Relaxed crystal structures

AgTe2 (P21/c), relaxed in r2SCAN+rVV10:
{"group": "P2_1/c", "cell": {"a": 9.135, "b": 4.343, "c": 10.203, "beta": 125.06}, "sites": [["Ag", "4e", 0.7483, 0.2473, 0.6216], ["Te", "4e", 0.9482, 0.8099, 0.8693], ["Te", "4e", 0.5528, 0.7146, 0.3831]]}
